Relaxed point defects in BiCuI4 (P4122)

Each is one defect in a periodic cell, named by the atoms that it adds and removes. Nearby atoms may have rearranged, and its site needn't be the most stable one. Unless it was free, the lattice is the bulk crystal's, which may come from another functional.

One interstitial H atom (Bi8Cu8HI32, charge +1), loosely relaxed in r2SCAN:
49
Lattice="-8.7062 -8.7062 0 8.7062 -8.7062 0 0 -8.7062 12.224" pbc="T T T"
I 2.282 -8.577 0.016
I -6.407 -8.551 0.075
Cu 2.126 -10.769 1.395
Cu -6.553 -10.749 1.481
I -0.012 -10.976 2.934
I -0.034 -2.196 2.917
I -4.432 -10.928 2.982
I 4.185 -10.887 2.987
Bi -2.255 -8.898 2.96
Bi 6.174 -8.682 3.023
I -0.085 -15.164 3.079
I -0.028 -6.513 3.092
I 4.228 -6.463 3.109
I 4.245 -15.076 3.238
H 5.241 -14.293 4.412
Cu 2.114 -6.605 4.622
Cu 1.942 -15.243 4.685
Bi 0.008 -19.884 6.008
I 2.172 -17.514 5.986
I -6.459 -13.142 6.044
I -2.252 -17.483 6.128
I -2.24 -13.187 6.131
I 6.414 -13.24 6.1
I -2.25 -8.833 6.133
I 2.23 -8.77 6.073
I 2.209 -13.166 6.165
Bi -0.045 -11.218 6.225
Cu 6.587 -15.381 7.612
Cu -2.078 -15.323 7.602
I -8.649 -15.208 9.053
I -4.208 -15.179 9.085
I 0.068 -15.207 9.087
I 4.455 -15.245 9.072
I 0.057 -19.655 9.158
I -4.224 -19.61 9.164
Bi 2.496 -17.465 9.17
Bi -6.147 -17.376 9.153
I -4.234 -10.963 9.169
I 0.068 -10.93 9.246
Cu -2.095 -19.526 10.637
Cu -2.126 -10.79 10.658
Bi -0.021 -23.591 12.148
I -2.254 -21.636 12.14
I -2.197 -17.353 12.107
I 6.479 -17.328 12.128
I 2.228 -21.642 12.212
Bi 0.021 -14.823 12.176
I -2.243 -12.923 12.158
I 2.257 -12.882 12.21

One interstitial H atom (Bi8Cu8HI32, charge -1), loosely relaxed in r2SCAN:
49
Lattice="-8.7062 -8.7062 0 8.7062 -8.7062 0 0 -8.7062 12.224" pbc="T T T"
I -6.533 -8.666 0.049
I 2.53 -8.502 0
I 2.191 -4.284 0.035
I 2.329 -13.069 0.084
H -0.058 -9.955 0.204
Cu 1.205 -10.867 0.296
Cu -6.641 -10.838 1.501
I -4.496 -10.98 2.979
I -0.037 -10.954 3.044
I 4.309 -10.928 3.035
Bi -2.51 -8.77 3.03
I -0.054 -2.249 2.989
I -0.035 -15.186 3.106
Bi 6.22 -8.804 3.115
I -0.057 -6.548 3.105
I 4.253 -6.527 3.144
I 4.269 -15.214 3.16
Cu 2.105 -15.33 4.585
Cu 2.106 -6.646 4.583
I 2.238 -17.521 6.024
Bi -0.022 -11.271 6.05
I 2.219 -8.831 6.021
I -6.47 -13.233 6.089
I -2.242 -13.241 6.129
I 2.234 -13.209 6.07
I 6.486 -13.187 6.144
Bi 0.027 -19.957 6.19
I -2.212 -17.524 6.213
I -2.222 -8.809 6.167
Cu 6.623 -15.325 7.605
Cu -2.111 -15.34 7.665
I 4.47 -15.203 9.042
Bi -6.225 -17.512 9.115
I -8.666 -15.183 9.101
I -4.271 -15.212 9.071
I 0.072 -15.224 9.1
Bi 2.53 -17.449 9.156
I -4.205 -10.964 9.216
I 4.393 -10.93 9.172
I 0.044 -19.623 9.253
I 0.049 -10.941 9.271
Cu -2.09 -10.837 10.727
Cu -1.185 -19.542 11.802
I -2.321 -21.758 12.083
Bi -0.011 -23.686 12.215
I 6.507 -17.371 12.185
I -2.544 -17.205 12.165
Bi -0.009 -14.988 12.212
I -2.199 -12.978 12.201

One interstitial H atom (Bi8Cu8HI32, atomic moments summing to 0.8 μB), loosely relaxed in r2SCAN:
49
Lattice="-8.7062 -8.7062 0 8.7062 -8.7062 0 0 -8.7062 12.224" pbc="T T T"
Bi -0.001 -15.032 0.002
I 2.21 -4.247 0.045
I 2.294 -13.055 0.083
H -0.129 -10.093 0.114
I -6.515 -8.68 0.059
I 2.414 -8.59 0.051
Cu 1.166 -10.84 0.54
Cu -6.601 -10.823 1.568
I -4.475 -10.977 3.038
I -0.058 -10.932 3.008
I 4.289 -10.93 3.042
I -0.056 -2.27 3.007
I -0.041 -15.2 3.111
I 4.245 -15.202 3.132
Bi 6.173 -8.788 3.127
Bi -2.521 -8.737 3.083
I -0.066 -6.53 3.109
I 4.243 -6.516 3.13
Cu 2.102 -15.321 4.587
Cu 2.103 -6.661 4.577
I 2.238 -17.508 6.04
I 2.236 -8.84 6.023
Bi 0.011 -19.987 6.098
I -6.482 -13.244 6.084
I -2.226 -13.245 6.131
I 2.241 -13.208 6.088
I 6.469 -13.197 6.145
Bi -0.007 -11.288 6.101
I -2.224 -17.536 6.209
I -2.222 -8.794 6.173
Cu 6.62 -15.317 7.639
Cu -2.105 -15.356 7.656
Bi -6.171 -17.499 9.101
Bi 2.545 -17.419 9.131
I -8.651 -15.209 9.113
I -4.259 -15.205 9.076
I 0.07 -15.228 9.108
I 4.484 -15.184 9.099
I -4.262 -19.629 9.203
I 0.117 -19.648 9.224
I -4.211 -10.953 9.179
I 0.066 -10.97 9.216
Cu -2.089 -10.814 10.656
Cu -1.256 -19.473 11.499
I -2.462 -17.239 12.149
I -2.26 -21.726 12.154
I 6.504 -17.377 12.169
Bi -0.004 -14.908 12.219
I -2.209 -12.945 12.175
